Relaxed structures from a DFT study of Cu on Hf's site in HfZrO4 (P-1)

They can include metastable forms and reference structures, such as a clean host or a free molecule. Learned potentials proposed many of the starting structures, and made any amorphous part.

A periodic cell (CuHf11O48Zr12, atomic moments summing to 0.9 μB), relaxed in r2SCAN:
72
Lattice="-6.0065 5.1987 -5.2178 -6.0416 -5.2094 -5.2139 -3.3502 0.0228 10.493" pbc="T T T"
O -8.552 -0.867 -7.045
Zr -10.293 0.26 -6.738
Hf -7.359 -2.367 -6.307
Hf -7.344 2.801 -6.289
O -9.052 1.732 -5.998
O -10.93 -1.276 -5.319
O -6.244 1.252 -5.105
O -6.135 -3.848 -5.047
O -11.348 1.288 -5.019
O -8.123 -1.715 -4.448
O -8.073 3.481 -4.406
Hf -9.822 -2.819 -4.125
Hf -9.761 2.376 -4.093
Zr -6.864 -0.284 -3.676
Zr -12.03 -0.225 -3.666
O -8.6 0.871 -3.38
O -10.456 -1.364 -2.699
O -5.345 -1.427 -2.694
O -5.32 3.807 -2.71
O -5.812 1.325 -2.474
O -10.918 1.344 -2.445
O -5.986 -4.013 -2.285
O -7.633 -0.927 -1.774
O -2.501 -0.891 -1.799
O -7.672 4.269 -1.784
O -12.76 -0.871 -1.74
Zr -14.504 0.197 -1.454
Zr -9.338 0.21 -1.482
Zr -4.245 0.18 -1.504
Hf -6.447 -2.435 -1.059
Hf -6.447 2.811 -1.068
O -3.009 1.713 -0.8
O -8.21 -3.47 -0.732
O -8.156 1.719 -0.748
O -10.039 -1.272 -0.069
O -4.89 -1.284 -0.084
O -5.346 1.281 0.135
O -10.483 1.289 0.15
O -7.225 -1.735 0.845
O -7.211 3.488 0.831
O -12.358 -1.742 0.857
Hf -8.949 -2.798 1.143
Hf -8.918 2.386 1.134
Zr -11.21 -0.176 1.549
Zr -6.014 -0.229 1.54
Zr -0.844 -0.181 1.569
O -12.971 0.926 1.792
O -7.737 0.891 1.831
O -2.599 0.906 1.827
O -7.757 -4.301 1.868
O -4.423 -1.355 2.522
O -9.593 -1.341 2.543
O -9.542 3.862 2.551
O -10.093 -3.86 2.806
O -10.057 1.371 2.769
O -4.919 1.36 2.757
O -6.724 -0.859 3.464
Zr -8.457 0.238 3.739
Zr -3.337 0.241 3.733
Hf -5.52 -2.372 4.134
Hf -5.551 2.82 4.173
O -7.267 -3.439 4.356
O -7.284 1.764 4.456
O -9.094 -1.26 5.153
O -4.033 -1.268 5.163
O -9.124 3.956 5.171
O -4.486 1.29 5.398
O -6.312 -1.797 6.04
Cu -7.923 -2.747 6.06
Hf -8.034 2.393 6.364
Zr -5.15 -0.208 6.805
O -6.877 0.863 7.052

A periodic cell (CuHf11O48Zr12, charge -3), relaxed in r2SCAN:
72
Lattice="-6.0065 5.1987 -5.2178 -6.0416 -5.2094 -5.2139 -3.3502 0.0228 10.493" pbc="T T T"
O -8.525 -0.909 -7.004
Zr -10.24 0.247 -6.767
Hf -7.307 -2.41 -6.268
Hf -7.309 2.841 -6.276
O -9.017 1.738 -5.993
O -10.939 -1.261 -5.323
O -6.442 -4.021 -5.229
O -6.243 1.33 -5.079
O -11.344 1.31 -5.044
O -8.133 -1.761 -4.38
O -8.062 3.488 -4.399
Hf -9.836 -2.823 -4.135
Hf -9.769 2.392 -4.097
Zr -6.874 -0.278 -3.703
Zr -12.048 -0.211 -3.677
Cu -4.231 -2.65 -3.495
O -8.601 0.875 -3.402
O -10.458 -1.365 -2.714
O -5.305 3.818 -2.716
O -5.382 -1.319 -2.617
O -10.906 1.344 -2.467
O -5.821 1.353 -2.479
O -6.012 -4.007 -2.315
O -12.758 -0.878 -1.767
O -7.672 -0.91 -1.773
O -2.479 -0.855 -1.778
O -7.657 4.276 -1.792
Zr -9.356 0.222 -1.492
Zr -4.238 0.209 -1.509
Hf -6.448 -2.409 -1.075
Hf -6.45 2.83 -1.083
O -8.22 -3.441 -0.797
O -8.158 1.725 -0.778
O -3.085 1.777 -0.824
O -10.035 -1.279 -0.1
O -4.871 -1.275 -0.066
O -5.379 1.27 0.127
O -10.481 1.284 0.159
O -12.324 -1.777 0.849
O -7.211 -1.75 0.835
O -7.175 3.441 0.837
Hf -8.951 -2.81 1.105
Hf -8.928 2.407 1.114
Zr -6.029 -0.224 1.542
Zr -0.82 -0.132 1.502
Zr -11.196 -0.211 1.578
O -7.801 -4.373 1.742
O -12.914 0.775 1.842
O -7.764 0.878 1.803
O -2.65 0.862 1.783
O -4.453 -1.356 2.525
O -9.552 -1.335 2.506
O -9.538 3.854 2.551
O -10.056 -3.795 2.722
O -4.942 1.361 2.737
O -10.064 1.38 2.785
O -6.746 -0.83 3.452
Zr -3.327 0.218 3.713
Zr -8.489 -4.901 3.783
Zr -8.498 0.234 3.755
O -7.257 -3.467 4.244
Hf -5.633 -2.38 4.197
Hf -5.565 2.827 4.151
O -7.284 1.755 4.444
O -3.888 -1.255 5.13
O -9.267 -1.131 5.089
O -9.055 3.943 5.172
O -4.484 1.287 5.338
O -6.179 -1.671 6.019
Hf -8.027 2.403 6.369
Zr -5.1 -0.209 6.763
O -6.87 0.874 7.058

A periodic cell (CuHf11O48Zr12, charge -3), relaxed in r2SCAN:
72
Lattice="-6.0065 5.1987 -5.2178 -6.0416 -5.2094 -5.2139 -3.3502 0.0228 10.493" pbc="T T T"
O -8.516 -0.89 -6.983
Zr -10.24 0.256 -6.754
Hf -7.31 -2.405 -6.261
Hf -7.314 2.845 -6.269
O -9.03 1.756 -5.989
O -10.937 -1.257 -5.312
O -6.44 -4.015 -5.214
O -6.246 1.319 -5.073
O -11.346 1.313 -5.031
O -8.13 -1.754 -4.372
O -8.058 3.491 -4.385
Hf -9.832 -2.821 -4.127
Hf -9.77 2.397 -4.084
Cu -4.375 -2.68 -3.761
Zr -6.872 -0.277 -3.685
Zr -12.047 -0.205 -3.668
O -8.605 0.88 -3.391
O -10.461 -1.36 -2.707
O -5.301 3.83 -2.706
O -5.384 -1.301 -2.599
O -10.911 1.353 -2.453
O -5.823 1.367 -2.471
O -5.983 -3.975 -2.316
O -12.757 -0.873 -1.754
O -7.685 -0.913 -1.765
O -2.48 -0.85 -1.767
O -7.647 4.291 -1.776
Zr -9.36 0.228 -1.48
Zr -4.242 0.207 -1.506
Hf -6.448 -2.397 -1.062
Hf -6.447 2.837 -1.072
O -8.213 -3.442 -0.779
O -8.154 1.728 -0.765
O -3.084 1.785 -0.816
O -10.038 -1.275 -0.09
O -4.873 -1.271 -0.049
O -5.377 1.273 0.137
O -10.48 1.293 0.171
O -7.214 -1.739 0.845
O -7.175 3.449 0.849
O -12.325 -1.776 0.863
Hf -8.953 -2.802 1.116
Hf -8.926 2.408 1.129
Zr -0.816 -0.128 1.516
Zr -11.206 -0.199 1.592
Zr -6.027 -0.218 1.557
O -7.797 -4.359 1.765
O -7.761 0.885 1.818
O -2.644 0.87 1.798
O -12.917 0.774 1.855
O -9.552 -1.33 2.522
O -4.446 -1.347 2.536
O -9.536 3.861 2.561
O -10.053 -3.79 2.735
O -4.94 1.366 2.749
O -10.063 1.387 2.794
O -6.744 -0.831 3.463
Zr -3.328 0.225 3.728
Zr -8.487 -4.901 3.792
Zr -8.5 0.233 3.765
Hf -5.626 -2.372 4.213
Hf -5.566 2.828 4.166
O -7.261 -3.463 4.284
O -7.284 1.755 4.457
O -3.89 -1.253 5.14
O -9.244 -1.148 5.111
O -9.056 3.941 5.181
O -4.481 1.291 5.351
O -6.186 -1.663 6.033
Hf -8.03 2.406 6.377
Zr -5.108 -0.209 6.777
O -6.871 0.881 7.071

A periodic cell (CuHf23O96Zr24, charge -3), relaxed in r2SCAN:
144
Lattice="4.2063 -10.4216 -5.2528 -4.2767 -10.3946 5.2606 -6.9153 -0.0147 -10.4522" pbc="T T T"
Zr -3.54 -10.566 -14.194
O -2.69 -9.219 -12.807
O -4.378 -11.351 -12.264
O -4.361 -6.14 -12.261
Zr -0.929 -10.163 -12.036
Hf -3.16 -12.793 -11.559
Hf -3.129 -7.625 -11.555
O -4.865 -13.891 -11.237
O -4.887 -8.676 -11.242
O -6.721 -11.672 -10.551
O -1.585 -11.687 -10.581
O -6.706 -6.49 -10.558
O -6.628 -1.317 -10.552
O -2.019 -9.115 -10.309
O -3.899 -12.14 -9.648
O -3.888 -6.953 -9.645
Hf -5.617 -8.027 -9.351
Hf -0.458 -8.029 -9.37
Hf -5.594 -2.824 -9.357
Hf -5.619 -13.227 -9.345
Zr -2.707 -15.837 -8.955
Zr -7.827 -15.886 -8.925
Zr -7.855 -10.627 -8.909
Zr -2.695 -10.629 -8.943
Zr -7.828 -5.431 -8.916
Zr -2.686 -5.445 -8.939
Cu -5.172 -18.239 -8.669
O -4.417 -9.526 -8.652
O 0.705 -9.548 -8.672
O -4.418 -4.351 -8.657
O -4.451 -14.727 -8.632
O -1.115 -11.756 -7.968
O -1.095 -6.569 -7.952
O -6.241 -11.76 -7.943
O -6.247 -6.56 -7.948
O -6.222 -1.387 -7.938
O -6.335 -16.91 -7.827
O -6.762 -14.242 -7.699
O -1.6 -14.228 -7.714
O -6.715 -9.064 -7.726
O -1.598 -9.053 -7.713
O -6.729 -3.858 -7.709
O -3.429 -16.471 -6.999
O -8.563 -11.309 -7.008
O -3.42 -11.28 -7.016
O 1.709 -11.283 -7.04
O -3.394 -6.083 -7.017
O -8.553 -6.048 -7.015
Zr -5.192 -15.404 -6.729
Zr -5.165 -10.179 -6.733
Zr -0.011 -10.176 -6.746
Zr -5.143 -4.991 -6.732
Hf -2.275 -17.991 -6.314
Hf -7.396 -12.792 -6.294
Hf -2.261 -12.791 -6.306
Hf -7.452 -7.593 -6.265
Hf -2.236 -7.595 -6.304
O -9.065 -8.694 -6.211
O 1.122 -8.633 -6.062
O -3.97 -19.081 -5.998
O -9.105 -13.892 -5.999
O -3.976 -13.86 -6.016
O -3.948 -8.674 -6.024
O -3.934 -3.471 -6.023
O -5.821 -16.895 -5.282
O -0.706 -16.885 -5.348
O -5.821 -11.69 -5.332
O -0.69 -11.68 -5.341
O -5.698 -6.466 -5.337
O -0.68 -6.475 -5.339
O -6.295 -14.344 -5.087
O -1.157 -14.324 -5.101
O -6.277 -9.127 -5.1
O -1.167 -9.133 -5.101
O -6.261 -3.907 -5.099
O -1.125 -3.926 -5.106
O -3.016 -17.344 -4.408
O -8.125 -12.189 -4.381
O -3.011 -12.143 -4.402
O 2.133 -12.13 -4.443
O -2.98 -6.952 -4.398
O 2.107 -6.954 -4.421
O -7.993 -6.872 -4.445
O -2.966 -1.743 -4.408
Hf -4.739 -13.215 -4.124
Hf 0.43 -13.205 -4.144
Hf -4.729 -8.003 -4.136
Hf 0.416 -8.024 -4.144
Hf -4.695 -2.796 -4.133
Zr -1.821 -15.836 -3.687
Zr -6.996 -10.613 -3.673
Zr -1.82 -10.624 -3.695
Zr -1.799 -5.42 -3.7
O 1.565 -14.728 -3.453
O -3.56 -14.725 -3.417
O -8.701 -9.627 -3.393
O -3.554 -9.532 -3.426
O 1.552 -9.549 -3.449
O -3.53 -4.322 -3.424
O -0.24 -16.962 -2.75
O -5.352 -11.76 -2.702
O -0.246 -11.766 -2.725
O -0.233 -6.564 -2.728
O -5.33 -6.543 -2.703
O -0.76 -19.434 -2.55
O -5.865 -14.251 -2.469
O -0.738 -14.247 -2.479
O -0.736 -9.05 -2.486
O -5.856 -9.03 -2.484
O -0.702 -3.846 -2.489
O -2.564 -16.485 -1.792
O -2.539 -11.266 -1.771
O -2.516 -6.054 -1.771
O -7.657 -11.289 -1.739
Zr -4.266 -15.388 -1.495
Zr 0.832 -15.383 -1.495
Zr -4.278 -10.173 -1.508
Zr 0.877 -10.185 -1.522
Zr -4.247 -4.956 -1.492
Zr 0.893 -4.985 -1.524
Hf -6.494 -12.784 -1.055
Hf -1.361 -12.787 -1.062
Hf -1.354 -7.587 -1.077
Hf -1.312 -2.358 -1.065
Hf -1.333 -18.013 -1.032
O -3.088 -13.857 -0.788
O -3.09 -8.636 -0.819
O -3.046 -3.438 -0.798
O 0.048 -16.75 -0.169
O -4.926 -11.672 -0.086
O -0.489 -19.634 -0.01
O -5.398 -9.119 0.119
O -0.284 -9.111 0.128
O -0.245 -3.921 0.124
O -0.281 -14.263 0.153
O -2.12 -12.147 0.827
O -2.103 -6.943 0.826
Hf -3.832 -13.218 1.127
Hf -3.829 -8.015 1.106
Zr -6.038 -10.611 1.557
O -2.696 -9.572 1.743
O -2.669 -14.731 1.818
O -4.485 -11.761 2.53
Zr -3.38 -10.11 3.775

A periodic cell (CuHf23O96Zr24, charge -1, atomic moments summing to 1.9 μB), relaxed in r2SCAN:
144
Lattice="4.2063 -10.4216 -5.2528 -4.2767 -10.3946 5.2606 -6.9153 -0.0147 -10.4522" pbc="T T T"
Zr -3.559 -10.601 -14.16
O -2.659 -9.223 -12.801
O -4.37 -11.351 -12.265
O -4.312 -6.122 -12.258
Zr -0.959 -10.148 -12.022
Hf -3.159 -12.808 -11.555
Hf -3.129 -7.646 -11.569
O -4.889 -8.684 -11.252
O -4.868 -13.904 -11.249
O -6.704 -16.897 -10.567
O -6.726 -11.708 -10.558
O -1.597 -11.69 -10.587
O -6.707 -6.5 -10.565
O -6.68 -1.29 -10.561
O -2.03 -9.129 -10.306
Cu -5.538 -18.345 -9.586
O -3.911 -12.167 -9.645
O -3.893 -6.964 -9.648
Hf -5.633 -13.247 -9.36
Hf -5.61 -8.039 -9.367
Hf -0.47 -8.035 -9.37
Hf -5.6 -2.83 -9.363
Zr -7.816 -15.905 -8.907
Zr -2.739 -15.854 -8.938
Zr -7.85 -10.644 -8.913
Zr -2.708 -10.648 -8.944
Zr -2.699 -5.451 -8.95
Zr -7.826 -5.438 -8.929
O -4.466 -14.761 -8.655
O -4.44 -9.552 -8.654
O 0.698 -9.547 -8.665
O -4.425 -4.341 -8.661
O -1.127 -11.779 -7.966
O -6.234 -6.568 -7.952
O -1.11 -6.572 -7.963
O -6.293 -17.048 -7.932
O -6.264 -11.784 -7.945
O -6.229 -1.386 -7.948
O -6.764 -14.281 -7.706
O -1.634 -14.265 -7.73
O -6.74 -9.065 -7.709
O -1.607 -9.067 -7.712
O -6.733 -3.864 -7.713
O -3.44 -16.491 -7.015
O -8.568 -11.289 -6.992
O -3.432 -11.296 -7.018
O 1.698 -11.306 -7.047
O -8.541 -6.085 -7.018
O -3.412 -6.086 -7.019
Zr -5.193 -15.432 -6.741
Zr -5.163 -10.198 -6.732
Zr -0.024 -10.198 -6.747
Zr -5.143 -4.981 -6.741
Hf -2.286 -18.008 -6.311
Hf -7.4 -12.808 -6.296
Hf -2.275 -12.815 -6.309
Hf -7.352 -7.582 -6.305
Hf -2.246 -7.601 -6.312
O -3.996 -19.077 -6.006
O -9.118 -13.881 -6.006
O -3.997 -13.887 -6.026
O -9.071 -8.669 -6.047
O -3.962 -8.679 -6.024
O 1.176 -8.687 -6.04
O -3.953 -3.459 -6.038
O -5.842 -16.9 -5.315
O -0.711 -16.898 -5.342
O -5.844 -11.687 -5.329
O -0.701 -11.696 -5.345
O -5.789 -6.481 -5.331
O -0.678 -6.491 -5.347
O -6.314 -14.343 -5.094
O -1.17 -14.338 -5.11
O -6.28 -9.125 -5.1
O -1.152 -9.136 -5.108
O -6.268 -3.928 -5.096
O -1.141 -3.929 -5.121
O -3.028 -17.35 -4.408
O -8.16 -12.152 -4.4
O -3.028 -12.152 -4.415
O 2.122 -12.141 -4.439
O 2.131 -6.95 -4.445
O -8.084 -6.945 -4.429
O -2.997 -6.949 -4.412
O -2.989 -1.731 -4.434
Hf -4.754 -13.22 -4.126
Hf 0.415 -13.217 -4.145
Hf -4.721 -8.022 -4.123
Hf 0.419 -8.03 -4.143
Hf -4.707 -2.809 -4.137
Zr -1.837 -15.836 -3.694
Zr -7.028 -10.585 -3.697
Zr -1.824 -10.64 -3.703
Zr -1.803 -5.427 -3.709
O -3.57 -14.732 -3.415
O 1.569 -14.741 -3.445
O -8.758 -9.475 -3.429
O -3.551 -9.533 -3.418
O 1.574 -9.542 -3.439
O -3.536 -4.324 -3.427
O -0.252 -16.977 -2.726
O -0.251 -11.771 -2.729
O -5.391 -11.748 -2.72
O -5.346 -6.557 -2.711
O -0.224 -6.57 -2.733
O -0.76 -19.471 -2.483
O -0.734 -14.26 -2.49
O -5.876 -14.247 -2.474
O -0.733 -9.06 -2.491
O -5.862 -9.043 -2.477
O -0.705 -3.854 -2.498
O -2.553 -16.489 -1.776
O -7.702 -11.259 -1.793
O -2.551 -11.291 -1.784
O -2.527 -6.079 -1.787
Zr -4.286 -15.387 -1.497
Zr 0.853 -15.392 -1.515
Zr -4.283 -10.189 -1.505
Zr 0.863 -10.196 -1.521
Zr -4.257 -4.977 -1.501
Zr 0.892 -4.99 -1.534
Hf -1.362 -18.01 -1.053
Hf -6.518 -12.768 -1.079
Hf -1.372 -12.805 -1.073
Hf -1.358 -7.597 -1.08
Hf -1.336 -2.385 -1.07
O -3.093 -13.872 -0.785
O -3.082 -8.671 -0.787
O -3.057 -3.461 -0.794
O -4.941 -11.684 -0.093
O -0.276 -19.511 0.13
O -0.284 -14.345 0.127
O -5.398 -9.125 0.145
O -0.282 -9.134 0.128
O -0.246 -3.925 0.116
O -2.131 -12.14 0.824
O -2.114 -6.94 0.816
Hf -3.838 -13.235 1.119
Hf -3.83 -8.016 1.116
Zr -6.059 -10.626 1.554
O -2.663 -14.741 1.82
O -2.657 -9.518 1.834
O -4.476 -11.759 2.53
Zr -3.39 -10.17 3.767

A periodic cell (CuHf23O96Zr24, charge +1), relaxed in r2SCAN:
144
Lattice="4.2063 -10.4216 -5.2528 -4.2767 -10.3946 5.2606 -6.9153 -0.0147 -10.4522" pbc="T T T"
Zr -3.574 -10.63 -14.224
O -2.395 -8.999 -12.977
O -4.274 -11.258 -12.256
O -4.282 -6.101 -12.282
Zr -0.907 -10.262 -11.986
Hf -3.158 -12.812 -11.556
Hf -3.132 -7.584 -11.535
O -4.882 -13.859 -11.266
O -4.83 -8.678 -11.261
O -1.572 -11.724 -10.587
O -6.695 -6.519 -10.56
O -6.685 -1.386 -10.552
O -6.694 -11.691 -10.548
O -2.038 -9.161 -10.353
O -3.889 -12.166 -9.648
O -3.877 -6.949 -9.649
Hf -5.605 -13.245 -9.366
Hf -5.581 -8.035 -9.36
Hf -0.483 -8.036 -9.389
Hf -5.589 -2.852 -9.352
Zr -7.838 -15.873 -8.98
Zr -2.777 -15.891 -8.954
Zr -7.735 -10.673 -8.894
Zr -2.69 -10.653 -8.94
Zr -7.839 -5.424 -8.916
Zr -2.678 -5.434 -8.926
Cu -5.344 -18.408 -8.672
O -4.46 -14.772 -8.675
O -4.419 -9.554 -8.656
O 0.683 -9.557 -8.7
O -4.422 -4.362 -8.646
O -1.114 -11.804 -7.964
O -1.106 -6.581 -7.963
O -6.215 -1.356 -7.958
O -6.251 -16.945 -7.948
O -6.25 -11.775 -7.942
O -6.251 -6.587 -7.933
O -6.746 -14.262 -7.702
O -1.65 -14.304 -7.741
O -6.69 -9.063 -7.701
O -1.603 -9.072 -7.728
O -6.717 -3.848 -7.715
O -3.48 -16.526 -7.054
O 1.72 -11.307 -7.06
O -8.57 -11.268 -6.974
O -3.414 -11.305 -7.022
O -9.239 -8.61 -6.97
O -3.424 -6.107 -7.019
O -8.506 -6.023 -6.947
Zr -5.182 -15.377 -6.724
Zr -5.122 -10.198 -6.724
Zr -0.014 -10.196 -6.749
Zr -5.143 -4.99 -6.734
Hf -2.302 -18.028 -6.337
Hf -7.41 -12.815 -6.278
Hf -2.246 -12.817 -6.316
Hf -7.36 -7.591 -6.344
Hf -2.235 -7.605 -6.314
O -4.015 -19.093 -6.065
O 1.169 -8.689 -6.055
O -9.111 -13.895 -5.992
O -3.97 -13.885 -6.023
O -3.957 -8.687 -6.009
O -3.946 -3.485 -6.03
O -0.715 -16.921 -5.358
O -5.836 -16.888 -5.317
O -5.823 -11.695 -5.328
O -0.682 -11.7 -5.342
O -5.876 -6.507 -5.329
O -0.682 -6.496 -5.341
O -1.173 -14.354 -5.116
O -6.3 -14.332 -5.082
O -6.303 -9.141 -5.123
O -1.155 -9.139 -5.109
O -6.273 -3.953 -5.099
O -1.124 -3.935 -5.112
O -3.042 -17.358 -4.443
O -8.135 -12.18 -4.377
O -3.015 -12.138 -4.427
O 2.115 -12.144 -4.438
O -8.2 -7.129 -4.395
O 2.122 -6.961 -4.45
O -3.021 -6.932 -4.434
O -2.992 -1.758 -4.432
Hf 0.424 -8.032 -4.152
Hf -4.727 -13.22 -4.122
Hf 0.393 -13.231 -4.134
Hf -4.721 -8.029 -4.128
Hf -4.709 -2.844 -4.128
Zr -1.864 -15.837 -3.693
Zr -6.938 -10.638 -3.709
Zr -1.809 -10.636 -3.701
Zr -1.799 -5.449 -3.705
O -8.734 -9.609 -3.533
O -3.569 -14.729 -3.406
O 1.567 -14.731 -3.437
O -3.522 -9.49 -3.374
O 1.614 -9.526 -3.437
O -3.52 -4.331 -3.407
O -0.269 -16.95 -2.753
O -5.358 -11.767 -2.713
O -0.219 -11.758 -2.717
O -5.37 -6.573 -2.724
O -0.215 -6.564 -2.727
O -5.867 -14.262 -2.463
O -0.751 -14.239 -2.491
O -5.859 -9.066 -2.5
O -0.706 -9.056 -2.48
O -0.698 -3.854 -2.498
O -2.574 -16.516 -1.799
O -7.662 -11.279 -1.782
O -2.555 -11.312 -1.814
O -2.559 -6.155 -1.807
Zr -4.266 -15.4 -1.486
Zr 0.829 -15.378 -1.503
Zr -4.266 -10.198 -1.498
Zr 0.892 -10.18 -1.524
Zr -4.266 -4.996 -1.518
Zr 0.896 -4.998 -1.534
Hf -1.329 -18.026 -1.055
Hf -6.5 -12.808 -1.058
Hf -1.357 -12.777 -1.073
Hf -1.342 -7.604 -1.052
Hf -1.374 -2.437 -1.073
O -3.066 -13.868 -0.762
O -3.066 -3.491 -0.785
O -2.988 -8.808 -0.614
O 0.063 -16.775 -0.192
O -4.944 -11.681 -0.09
O -0.354 -19.653 -0.023
O -0.285 -14.268 0.14
O -5.413 -9.113 0.097
O -0.231 -9.14 0.147
O -0.247 -3.955 0.117
O -2.166 -12.008 0.824
O -2.141 -6.881 0.802
Hf -3.828 -13.23 1.104
Hf -3.895 -7.929 1.083
Zr -6.09 -10.621 1.519
O -2.652 -14.712 1.816
O -2.404 -9.195 2.122
O -4.464 -11.747 2.521
O -4.927 -9.067 2.65
Zr -3.527 -10.32 3.771

A periodic cell (CuHf23O96Zr24, charge +3), relaxed in r2SCAN:
144
Lattice="4.2063 -10.4216 -5.2528 -4.2767 -10.3946 5.2606 -6.9153 -0.0147 -10.4522" pbc="T T T"
Zr -3.586 -10.643 -14.214
O -2.504 -9.092 -12.874
O -4.299 -11.262 -12.264
O -4.34 -6.079 -12.232
Zr -0.897 -10.238 -11.951
Hf -3.139 -12.785 -11.564
Hf -3.169 -7.579 -11.483
O -4.873 -13.831 -11.294
O -4.857 -8.68 -11.256
O -6.251 -16.956 -10.561
O -6.702 -11.749 -10.564
O -1.573 -11.69 -10.571
O -6.711 -6.514 -10.554
O -6.691 -1.363 -10.548
O -2.043 -9.131 -10.316
O -5.002 -17.608 -10.141
O -3.889 -12.184 -9.636
O -3.901 -6.936 -9.63
Hf -5.601 -13.26 -9.393
Hf -5.59 -8.052 -9.383
Hf -0.489 -8.017 -9.374
Hf -5.591 -2.836 -9.349
Zr -7.88 -15.811 -8.86
Zr -2.653 -15.695 -8.867
Zr -7.729 -10.71 -8.923
Zr -2.701 -10.64 -8.93
Zr -7.818 -5.408 -8.949
Zr -2.689 -5.418 -8.913
Cu -5.695 -18.531 -8.732
O -4.478 -14.831 -8.72
O -4.434 -9.556 -8.653
O 0.682 -9.528 -8.683
O -4.433 -4.345 -8.622
O -6.25 -11.803 -7.952
O -6.376 -17.009 -7.884
O -1.119 -11.787 -7.948
O -6.24 -6.608 -7.925
O -1.129 -6.567 -7.944
O -6.225 -1.366 -7.946
O -6.715 -9.077 -7.753
O -6.735 -14.28 -7.702
O -1.65 -14.279 -7.74
O -1.621 -9.064 -7.705
O -6.724 -3.853 -7.714
O -3.537 -16.616 -7.182
O 1.711 -11.286 -7.066
O -9.278 -8.575 -7.15
O -3.434 -11.288 -7.011
O -8.551 -11.237 -6.96
O -3.463 -6.11 -7.013
O -8.478 -5.989 -7.008
Zr -0.031 -10.191 -6.756
Zr -5.185 -15.408 -6.725
Zr -5.144 -10.193 -6.726
Zr -5.152 -4.969 -6.727
Hf -7.394 -7.614 -6.481
Hf -2.305 -18.013 -6.322
Hf -7.41 -12.812 -6.268
Hf -2.268 -12.788 -6.291
Hf -2.257 -7.591 -6.3
O 1.192 -8.668 -6.072
O -4.005 -19.095 -6.026
O -9.119 -13.878 -5.992
O -3.969 -13.918 -6.039
O -4.012 -8.665 -5.992
O -3.933 -3.479 -6.026
O -5.848 -16.869 -5.298
O -0.707 -16.898 -5.316
O -5.838 -11.66 -5.324
O -0.701 -11.674 -5.337
O -0.684 -6.489 -5.335
O -6.122 -6.492 -5.235
O -6.307 -14.317 -5.087
O -1.178 -14.335 -5.129
O -6.424 -9.076 -5.143
O -1.125 -9.105 -5.103
O -6.241 -3.884 -5.103
O -1.135 -3.925 -5.12
O -3.067 -17.301 -4.466
O -2.984 -1.718 -4.451
O -8.143 -12.173 -4.381
O -3.033 -12.123 -4.432
O 2.101 -12.121 -4.445
O -3.07 -6.894 -4.436
Hf 0.372 -13.191 -4.154
Hf 0.45 -7.999 -4.158
Hf -4.746 -13.207 -4.12
Hf -4.766 -8.007 -4.121
Hf -4.664 -2.789 -4.137
Zr -1.868 -15.813 -3.678
Zr -6.993 -10.612 -3.714
Zr -1.827 -10.601 -3.703
Zr -1.807 -5.432 -3.713
O 1.575 -14.707 -3.471
O -8.795 -9.579 -3.5
O -3.566 -14.704 -3.396
O -3.549 -9.465 -3.387
O 1.62 -9.493 -3.445
O -3.527 -4.306 -3.392
O -0.266 -16.938 -2.671
O -5.38 -11.745 -2.723
O -0.24 -11.729 -2.729
O -5.34 -6.531 -2.684
O -0.194 -6.543 -2.747
O -5.87 -14.25 -2.471
O -0.74 -14.209 -2.52
O -5.888 -9.033 -2.514
O -0.706 -9.031 -2.503
O -0.718 -3.829 -2.508
O -2.563 -16.512 -1.788
O -7.675 -11.27 -1.794
O -2.563 -11.293 -1.812
O -2.525 -6.117 -1.789
Zr 0.895 -15.316 -1.589
Zr -4.273 -15.396 -1.488
Zr -4.282 -10.176 -1.508
Zr 0.872 -10.187 -1.545
Zr -4.225 -4.987 -1.487
Zr 0.849 -4.972 -1.513
Hf -1.351 -18.098 -1.095
Hf -6.494 -12.788 -1.077
Hf -1.387 -12.78 -1.091
Hf -1.349 -7.612 -1.061
Hf -1.379 -2.405 -1.082
O -3.076 -13.871 -0.759
O -3.069 -3.455 -0.787
O -3.021 -8.757 -0.653
O -4.938 -11.669 -0.094
O -0.304 -19.616 -0.006
O -0.278 -14.417 0.092
O -0.246 -9.172 0.119
O -5.415 -9.096 0.1
O -0.255 -3.929 0.111
O -1.988 -17.338 0.751
O -2.16 -12.044 0.823
O -2.13 -6.894 0.822
Hf -3.855 -13.213 1.098
Hf -3.882 -7.91 1.097
Zr -6.088 -10.588 1.516
O -2.662 -14.691 1.842
O -2.458 -9.297 2.008
O -4.463 -11.725 2.522
O -4.944 -9.067 2.656
Zr -3.498 -10.327 3.761
